Relaxed point defects in Nd3CuAl5 (P-3m1)

Each is one defect in a periodic cell, named by the atoms that it adds and removes. Nearby atoms may have rearranged, and its site needn't be the most stable one. Unless it was free, the lattice is the bulk crystal's, which may come from another functional.

One interstitial H atom (Al10Cu2HNd6), relaxed in r2SCAN with the lattice free:
19
Lattice="-2.8017 -4.8825 0.0278 -5.6337 0.0174 0.0129 0.0308 0.0587 -13.7198" pbc="T T T"
Nd -2.794 -1.554 -13.124
Al -6.991 -3.97 -11.377
Al -4.206 -3.975 -11.352
Al -5.6 -1.565 -11.364
Nd -2.777 -1.546 -9.682
Cu -5.506 -3.216 -9.192
Nd -8.394 -4.812 -8.483
H -7.012 -2.917 -8.502
Al -4.236 -2.434 -6.825
Al -2.796 -0.013 -6.804
Al -1.457 -2.419 -6.719
Nd -5.62 -0.007 -5.146
Cu -2.828 -1.624 -4.547
Nd -5.638 -3.269 -3.977
Al -2.819 -3.232 -2.328
Al -4.211 -0.829 -2.331
Al -1.437 -0.834 -2.346
Nd -5.63 -3.243 -0.576
Al -0.009 -0.004 -0.007
